Relaxed surfaces of CNb2Se2Mg2Cl2 (P-3m1)

Miller indices refer to the conventional cell with roughly a = 3.5 Å, c = 15.2 Å. A slab's termination, or an adsorbate's site, needn't be the most stable one. Unless it was free, the lattice is the bulk crystal's, which may come from another functional.

A (0001) slab (1 C, 2 Cl, 2 Mg, 2 Nb and 2 Se atoms), relaxed in r2SCAN+rVV10:
9
Lattice="3.5466 0 0 -1.7733 3.0714 0 0 0 26.6347" pbc="T T F"
Cl 1.773 1.024 7.381
Mg 0 0 8.773
Se 0 2.048 10.449
Nb 1.773 1.024 12.359
C 0 0 13.317
Nb 0 2.048 14.276
Se 1.773 1.024 16.185
Mg 0 0 17.862
Cl 0 2.048 19.254
